Relaxed structures: monolayer Bi2Te3 on Rh(111)

The learned potential PET-MAD placed the sheet on the contact. DFT then relaxed the sheet and the contact's outer planes.

The sheet on a slab of the contact (Bi14Rh76Te21), relaxed in r2SCAN+rVV10:
111
Lattice="-2.186 11.359 0 -8.7441 -7.5726 0 0 0 30.5663" pbc="T T F"
Rh -8.169 -4.982 7.027
Rh -5.638 -4.185 7.027
Rh -7.594 -2.391 7.027
Rh -5.062 -1.594 7.027
Rh -2.531 -0.797 7.027
Rh -9.55 -0.598 7.027
Rh 0 0 7.027
Rh -7.018 0.199 7.027
Rh -4.487 0.996 7.027
Rh -1.956 1.794 7.027
Rh -8.974 1.993 7.027
Rh -6.443 2.79 7.027
Rh -3.912 3.587 7.027
Rh -1.381 4.384 7.027
Rh -8.399 4.583 7.027
Rh -5.868 5.381 7.027
Rh -3.337 6.178 7.027
Rh -5.293 7.971 7.027
Rh -2.761 8.768 7.027
Rh -7.709 -6.443 9.188
Rh -7.133 -3.853 9.188
Rh -4.602 -3.056 9.188
Rh -9.089 -2.059 9.188
Rh -6.558 -1.262 9.188
Rh -4.027 -0.465 9.188
Rh -1.496 0.332 9.188
Rh -8.514 0.531 9.188
Rh -5.983 1.329 9.188
Rh -3.452 2.126 9.188
Rh -10.47 2.325 9.188
Rh -0.92 2.923 9.188
Rh -7.939 3.122 9.188
Rh -5.408 3.919 9.188
Rh -2.876 4.716 9.188
Rh -7.363 5.713 9.188
Rh -4.832 6.51 9.188
Rh -2.301 7.307 9.188
Rh -4.257 9.101 9.188
Rh -6.673 -5.314 11.353
Rh -8.629 -3.521 11.353
Rh -6.098 -2.723 11.353
Rh -3.567 -1.926 11.353
Rh -8.054 -0.93 11.353
Rh -5.523 -0.133 11.353
Rh -2.991 0.664 11.353
Rh -10.01 0.864 11.353
Rh -0.46 1.461 11.353
Rh -7.479 1.661 11.353
Rh -4.947 2.458 11.353
Rh -2.416 3.255 11.353
Rh -9.434 3.454 11.353
Rh -6.903 4.251 11.353
Rh -4.372 5.048 11.353
Rh -1.841 5.846 11.353
Rh -6.328 6.842 11.353
Rh -3.797 7.639 11.353
Rh -3.221 10.23 11.353
Rh -7.563 -2.395 13.538
Rh -5.084 -1.594 13.539
Rh -6.455 2.818 13.538
Rh -8.389 4.565 13.539
Rh -3.326 6.195 13.54
Rh -2.779 8.743 13.537
Rh -8.18 -4.987 13.568
Rh -5.628 -4.179 13.553
Rh -2.53 -0.785 13.568
Rh -9.553 -0.592 13.558
Rh -0.011 0.002 13.551
Rh -7.022 0.193 13.558
Rh -4.479 1.004 13.55
Rh -1.956 1.793 13.569
Rh -8.967 1.992 13.558
Rh -3.902 3.579 13.565
Rh -1.378 4.373 13.551
Rh -5.878 5.385 13.554
Rh -5.292 7.959 13.553
Te -6.614 -5.445 15.698
Te -8.892 -1.961 15.72
Te -3.71 -1.915 15.698
Te -6.168 1.451 15.721
Te -10.482 2.102 15.72
Te -4.29 5.175 15.703
Te -1.958 1.79 16.106
Bi -6.189 -2.891 17.427
Bi -6.714 4.258 17.429
Bi -3.9 7.801 17.432
Bi -8.514 0.53 17.551
Bi -8.454 -6.925 17.775
Bi -4.072 0.417 17.777
Bi -2.089 4.308 17.775
Te -6.33 6.841 19.18
Te -8.456 -4.426 19.671
Te -1.906 -0.829 19.675
Te -4.253 3.057 19.671
Te -6.392 -0.736 19.776
Te -8.482 2.999 19.774
Te -1.927 6.893 19.774
Bi -1.957 1.791 21.553
Bi -4.146 -1.993 21.743
Bi -8.516 5.572 21.744
Bi -4.139 5.578 21.743
Bi -8.503 -1.984 21.836
Bi -6.347 1.794 21.836
Bi -1.951 9.345 21.835
Te -8.492 -6.928 23.417
Te -4.052 0.449 23.418
Te -2.071 4.276 23.418
Te -6.308 -3.271 23.508
Te -6.329 4.338 23.508
Te -4.163 8.088 23.508
Te -8.514 0.528 23.578

The sheet on a slab of the contact (Bi14Rh95Te21), relaxed in r2SCAN+rVV10:
130
Lattice="-2.186 11.359 0 -8.7441 -7.5726 0 0 0 32.7819" pbc="T T F"
Rh -6.673 -5.314 7.024
Rh -8.629 -3.521 7.024
Rh -6.098 -2.723 7.024
Rh -3.567 -1.926 7.024
Rh -8.054 -0.93 7.024
Rh -5.523 -0.133 7.024
Rh -2.991 0.664 7.024
Rh -10.01 0.864 7.024
Rh -0.46 1.461 7.024
Rh -7.479 1.661 7.024
Rh -4.947 2.458 7.024
Rh -2.416 3.255 7.024
Rh -9.434 3.454 7.024
Rh -6.903 4.251 7.024
Rh -4.372 5.048 7.024
Rh -1.841 5.846 7.024
Rh -6.328 6.842 7.024
Rh -3.797 7.639 7.024
Rh -3.221 10.23 7.024
Rh -8.169 -4.982 9.185
Rh -5.638 -4.185 9.185
Rh -7.594 -2.391 9.185
Rh -5.062 -1.594 9.185
Rh -2.531 -0.797 9.185
Rh -9.55 -0.598 9.185
Rh 0 0 9.185
Rh -7.018 0.199 9.185
Rh -4.487 0.996 9.185
Rh -1.956 1.794 9.185
Rh -8.974 1.993 9.185
Rh -6.443 2.79 9.185
Rh -3.912 3.587 9.185
Rh -1.381 4.384 9.185
Rh -8.399 4.583 9.185
Rh -5.868 5.381 9.185
Rh -3.337 6.178 9.185
Rh -5.293 7.971 9.185
Rh -2.761 8.768 9.185
Rh -7.709 -6.443 11.372
Rh -7.133 -3.853 11.372
Rh -4.602 -3.056 11.372
Rh -9.089 -2.059 11.372
Rh -6.558 -1.262 11.372
Rh -4.027 -0.465 11.372
Rh -1.496 0.332 11.372
Rh -8.514 0.531 11.372
Rh -5.983 1.329 11.372
Rh -3.452 2.126 11.372
Rh -10.47 2.325 11.372
Rh -0.92 2.923 11.372
Rh -7.939 3.122 11.372
Rh -5.408 3.919 11.372
Rh -2.876 4.716 11.372
Rh -7.363 5.713 11.372
Rh -4.832 6.51 11.372
Rh -2.301 7.307 11.372
Rh -4.257 9.101 11.372
Rh -6.673 -5.314 13.569
Rh -8.629 -3.521 13.569
Rh -6.098 -2.723 13.569
Rh -3.567 -1.926 13.569
Rh -8.054 -0.93 13.569
Rh -5.523 -0.133 13.569
Rh -2.991 0.664 13.569
Rh -10.01 0.864 13.569
Rh -0.46 1.461 13.569
Rh -7.479 1.661 13.569
Rh -4.947 2.458 13.569
Rh -2.416 3.255 13.569
Rh -9.434 3.454 13.569
Rh -6.903 4.251 13.569
Rh -4.372 5.048 13.569
Rh -1.841 5.846 13.569
Rh -6.328 6.842 13.569
Rh -3.797 7.639 13.569
Rh -3.221 10.23 13.569
Rh -7.614 -2.414 15.748
Rh -2.54 -0.767 15.748
Rh -7.028 0.204 15.75
Rh -5.838 5.374 15.748
Rh -8.155 -4.961 15.752
Rh -5.641 -4.177 15.762
Rh -5.054 -1.594 15.763
Rh -9.55 -0.587 15.769
Rh -4.476 0.974 15.752
Rh -1.968 1.797 15.756
Rh -8.974 1.993 15.785
Rh -6.452 2.785 15.769
Rh -3.902 3.596 15.756
Rh -10.921 3.782 15.769
Rh -1.377 4.371 15.756
Rh -8.398 4.573 15.75
Rh -3.361 6.179 15.752
Rh -5.297 7.964 15.762
Rh -2.752 8.774 15.751
Te -6.55 -1.503 17.943
Te -0.373 1.592 17.924
Te -4.875 2.317 17.924
Te -7.161 5.836 17.941
Te -1.997 5.85 17.923
Te -4.462 9.212 17.94
Te -8.97 1.99 18.318
Bi -8.737 -3.352 19.637
Bi -2.788 0.67 19.634
Bi -4.467 4.868 19.635
Bi -4.598 -3.057 19.808
Bi -6.722 0.845 19.982
Bi -9.105 4.509 19.982
Bi -2.341 8.189 19.983
Te -2.414 3.251 21.407
Te -8.921 -0.645 21.874
Te -6.712 3.351 21.873
Te -2.532 10.836 21.873
Te -6.754 -4.271 21.985
Te -4.57 -0.584 21.987
Te -4.654 7.039 21.988
Bi -8.97 1.99 23.759
Bi -8.978 -5.587 23.951
Bi -6.778 -1.814 24.042
Bi -2.43 -1.792 24.043
Bi -4.598 2 23.952
Bi -6.771 5.79 24.042
Bi -2.404 5.771 23.951
Te -6.768 0.848 25.617
Te -9.083 4.468 25.617
Te -2.315 8.225 25.617
Te -8.994 -3.076 25.718
Te -2.413 0.758 25.718
Te -4.571 4.501 25.718
Te -4.598 -3.059 25.785
